Relaxed point defects in CoNiW4B4 (Pmmm)

Each is one defect in a periodic cell, named by the atoms that it adds and removes. Nearby atoms may have rearranged, and its site needn't be the most stable one. Unless it was free, the lattice is the bulk crystal's, which may come from another functional.

Cu in place of one W atom (B32Co8CuNi8W31), relaxed in r2SCAN:
80
Lattice="-7.0657 0 6.356 7.0657 0 6.356 0 9.0845 -6.356" pbc="T T T"
B 0 7.761 -4.763
Co -0.004 4.545 -3.177
W -1.408 6.815 -3.177
W 1.414 6.815 -3.177
B 0.016 3.211 -1.588
B 0 5.869 -1.59
Ni -3.53 6.81 -1.59
Ni 3.536 6.821 -1.59
B 0.005 7.762 -1.587
W -4.963 9.079 -1.588
Co 0.016 0.039 0.001
W -1.408 2.273 0.001
Cu 1.437 2.272 0.002
Co 0.016 4.506 0.001
B -3.526 5.466 0.001
B 3.53 5.474 0.001
W -1.394 6.798 0.001
W 1.413 6.81 0.001
B -3.535 8.157 0.001
B 3.54 8.164 0.001
B 0.016 1.335 1.59
B 0.016 3.211 1.591
W -4.955 4.542 1.582
W -2.096 4.538 1.597
W 4.959 4.543 1.582
W 2.103 4.551 1.59
B 0 5.869 1.593
Ni -3.53 6.81 1.592
Ni 3.536 6.821 1.592
B 0.006 7.762 1.589
W -4.963 9.079 1.59
Co -0.004 0.001 3.179
B -3.54 0.932 3.184
B 3.526 0.932 3.174
W -1.409 2.273 3.177
W 1.424 2.273 3.203
B -3.54 3.613 3.184
B 3.526 3.614 3.174
Co -0.004 4.545 3.179
B -3.532 5.459 3.183
B 3.534 5.459 3.175
W -1.408 6.815 3.179
W 1.414 6.815 3.179
B -3.532 8.171 3.175
B 3.533 8.171 3.183
W -2.107 0.003 4.776
W 2.111 0.003 4.776
W 4.969 0.008 4.762
B -0.005 1.328 4.768
Ni -3.547 2.273 4.793
Ni 3.534 2.273 4.776
B -0.005 3.218 4.768
W -2.106 4.543 4.776
W 2.111 4.542 4.776
W 4.97 4.538 4.762
W -4.963 4.551 4.768
B 0.006 5.869 4.769
B 0 7.761 4.766
Co 0.002 0.005 6.357
B -3.514 0.895 6.357
B 3.542 0.919 6.357
W -1.42 2.273 6.357
W 1.405 2.273 6.357
B 3.542 3.627 6.357
B -3.513 3.651 6.357
Co 0.002 4.54 6.357
W -1.394 6.832 6.357
W 1.413 6.82 6.357
W -2.107 0.003 7.939
W 2.111 0.003 7.938
B -0.005 1.328 7.947
Ni -3.547 2.273 7.921
Ni 3.534 2.273 7.938
B -0.005 3.218 7.947
B 0.006 5.869 7.945
W 4.97 0.008 7.953
Co -0.004 0.001 9.535
W -1.409 2.273 9.537
W 1.423 2.273 9.511
B 0.016 1.335 11.124

Cu in place of one Co atom (B32Co7CuNi8W32), relaxed in r2SCAN:
80
Lattice="-7.0657 0 6.356 7.0657 0 6.356 0 9.0845 -6.356" pbc="T T T"
B 0.003 7.71 -4.735
Co 0.003 4.544 -3.176
W -1.409 6.808 -3.164
W 1.415 6.808 -3.164
B 0.003 3.229 -1.595
B 0.003 5.868 -1.583
Ni -3.537 6.815 -1.583
B 0.003 7.765 -1.59
Cu 0.003 0.001 0.001
W -1.407 2.282 0.001
W 1.413 2.282 0.001
Co 0.003 4.545 0.001
B -3.53 5.465 0.001
B 3.536 5.465 0.001
W -1.405 6.816 0.001
W 1.411 6.816 0.001
B -3.53 8.166 0.001
B 3.536 8.166 0.001
B 0.003 1.378 1.621
Ni -3.522 2.273 1.586
Ni 3.528 2.273 1.585
B 0.003 3.229 1.597
W -4.957 4.539 1.592
W -2.103 4.549 1.592
W 2.109 4.549 1.592
W 4.963 4.539 1.592
B 0.003 5.868 1.585
Ni -3.537 6.815 1.585
Ni 3.543 6.815 1.586
B 0.003 7.765 1.592
Co 0.003 0.002 3.158
B -3.53 0.927 3.179
B 3.536 0.926 3.179
W -1.408 2.28 3.192
W 1.415 2.28 3.192
B -3.53 3.622 3.179
B 3.536 3.622 3.179
Co 0.003 4.544 3.178
B -3.53 5.466 3.179
B 3.536 5.466 3.179
W -1.409 6.808 3.166
W 1.415 6.808 3.166
B -3.53 8.162 3.179
B 3.536 8.162 3.179
B 0.003 7.71 4.737
W -4.943 0.002 4.757
W -2.098 0.002 4.767
W 2.104 0.002 4.767
W 4.95 0.002 4.756
B 0.003 1.323 4.766
Ni -3.537 2.273 4.774
Ni 3.543 2.273 4.773
B 0.003 3.22 4.773
W -4.957 4.549 4.767
W -2.103 4.538 4.767
W 2.109 4.539 4.767
W 4.963 4.55 4.767
B 0.003 5.858 4.761
Ni -3.523 6.815 4.772
Co 0.003 0.002 6.357
B -3.53 0.921 6.357
B 3.537 0.922 6.357
W -1.404 2.272 6.357
W 1.411 2.272 6.357
B -3.53 3.623 6.357
B 3.536 3.623 6.357
Co 0.003 4.543 6.357
W -1.406 6.806 6.357
W 1.412 6.806 6.357
W -2.098 0.002 7.947
W 2.104 0.002 7.947
B 0.003 1.322 7.948
B 0.003 3.22 7.941
W -4.943 0.002 7.957
W 4.95 0.002 7.958
B 0.003 5.859 7.953
W -1.408 2.28 9.522
W 1.415 2.28 9.522
Co 0.003 0.002 9.556
B 0.003 1.378 11.093

Cu in place of one Ni atom (B32Co8CuNi7W32), relaxed in r2SCAN:
80
Lattice="-7.0657 0 6.356 7.0657 0 6.356 0 9.0845 -6.356" pbc="T T T"
B 0.004 7.759 -4.766
W -1.404 6.819 -3.176
W 1.41 6.811 -3.176
B 0.003 3.222 -1.588
B 0.003 5.868 -1.588
Ni -3.53 6.815 -1.588
Ni 3.536 6.815 -1.588
B 0.003 7.761 -1.588
W -4.961 9.082 -1.594
W -2.099 9.082 -1.594
W 2.105 9.082 -1.582
W 4.967 9.082 -1.582
W -1.408 2.273 -0.001
W 1.402 2.273 -0.004
Co 0.008 4.544 0.005
B -3.53 5.464 0.003
B 3.536 5.476 -0.002
W -1.404 6.811 0
W 1.41 6.819 0
B -3.53 8.154 -0.002
B 3.536 8.166 0.003
B 0.003 1.329 1.59
Ni -3.53 2.273 1.59
Cu 3.536 2.273 1.59
B 0.003 3.215 1.59
W -4.958 4.543 1.59
W -2.101 4.543 1.59
W 2.11 4.552 1.59
W 4.962 4.552 1.59
B 0.004 5.872 1.59
Ni -3.53 6.811 1.59
Ni 3.536 6.819 1.59
B 0.002 7.759 1.59
W -4.955 9.079 1.59
W -2.104 9.079 1.59
Co 0.008 0.001 3.176
B -3.53 0.926 3.18
B 3.536 0.892 3.2
W -1.407 2.273 3.181
W 1.402 2.273 3.184
B -3.53 3.62 3.18
B 3.536 3.653 3.2
Co 0.008 4.544 3.175
Co 7.064 4.545 3.174
B -3.53 5.464 3.177
B 3.536 5.476 3.182
W -1.404 6.811 3.18
W 1.41 6.819 3.18
B -3.53 8.154 3.182
B 3.536 8.166 3.177
B 0.003 1.325 4.768
Ni -3.53 2.273 4.78
Ni 3.536 2.273 4.756
B 0.003 3.222 4.769
W -4.961 4.549 4.762
W -2.099 4.548 4.762
W 2.105 4.549 4.774
W 4.967 4.548 4.774
B 0.003 5.868 4.768
B 0.003 7.761 4.768
B -3.53 0.892 6.337
B -3.53 3.653 6.337
Co -7.057 0.001 6.36
Co -0.002 0.001 6.361
B 3.536 0.925 6.356
W -1.396 2.273 6.352
W 1.414 2.273 6.355
B 3.536 3.62 6.356
Co -0.002 4.544 6.363
W -1.404 6.819 6.356
W 1.41 6.811 6.356
W 2.107 0.003 7.946
W 4.965 0.003 7.946
B 0.004 1.33 7.946
B 0.004 3.215 7.946
B 0.002 5.872 7.946
Co -0.002 0.001 9.531
W -1.396 2.273 9.54
W 1.414 2.273 9.537
B 0.003 1.325 11.124

Cu in place of one B atom (B31Co8CuNi8W32), relaxed in r2SCAN:
80
Lattice="-7.0657 0 6.356 7.0657 0 6.356 0 9.0845 -6.356" pbc="T T T"
B -0.006 7.755 -4.768
Co 0.003 4.544 -3.176
W -1.404 6.81 -3.186
W 1.41 6.81 -3.168
Co 0.003 9.083 -3.177
B 0.005 3.22 -1.589
B -0.002 5.867 -1.586
Ni 3.536 6.815 -1.578
B 0.013 7.755 -1.586
W -5.001 9.043 -1.648
W -2.058 9.042 -1.649
W -1.411 2.277 0.001
W 1.377 2.286 0.001
Co -0.002 4.554 0.001
B 3.536 5.439 0.001
B -3.53 5.474 0.001
W -1.411 6.831 0.001
W 1.411 6.806 0.001
B -3.529 8.065 0.001
B 3.536 8.171 0.001
B 0.003 1.327 1.59
Ni -3.529 2.276 1.589
B 0.005 3.22 1.592
W -4.961 4.546 1.585
W -2.098 4.546 1.585
W 2.105 4.553 1.589
W 4.968 4.554 1.589
B -0.002 5.867 1.588
Ni -3.53 6.8 1.607
Ni 3.536 6.815 1.58
B 0.013 7.755 1.588
Ni 3.536 2.363 1.748
W -5.001 9.043 1.651
W -2.058 9.042 1.651
B -3.529 3.672 3.143
B -3.53 0.904 3.178
B 3.535 0.904 3.18
W -1.399 2.272 3.167
W 1.405 2.273 3.191
B 3.536 3.672 3.216
Co 0.003 4.544 3.179
B -3.53 5.477 3.187
B 3.536 5.477 3.171
W -1.404 6.81 3.188
W 1.41 6.81 3.17
B -3.53 8.153 3.195
B 3.536 8.153 3.163
Co 0.003 9.083 3.179
Ni -3.53 2.363 4.611
W 2.112 0.003 4.774
W 4.96 0.003 4.774
B 0.004 1.327 4.769
Ni 3.536 2.276 4.769
B 0.001 3.221 4.767
W 2.104 4.546 4.773
W 4.968 4.546 4.773
W -4.961 4.553 4.77
W -2.098 4.553 4.77
B 0.008 5.867 4.769
Ni 3.536 6.8 4.751
B -0.006 7.755 4.77
Co 0.01 0 6.358
Co 7.061 0 6.357
B 3.536 0.922 6.357
Cu -3.53 1.004 6.358
W -1.37 2.286 6.357
W 1.418 2.277 6.357
B -3.53 3.548 6.357
B 3.536 3.63 6.357
Co 0.008 4.554 6.357
W -1.404 6.806 6.357
W 1.417 6.832 6.357
W 2.112 0.003 7.94
W 4.96 0.003 7.94
B 0.003 1.327 7.945
B 0.001 3.221 7.948
B 0.008 5.866 7.945
W -1.399 2.272 9.547
W 1.405 2.273 9.523
B 0.003 1.327 11.125
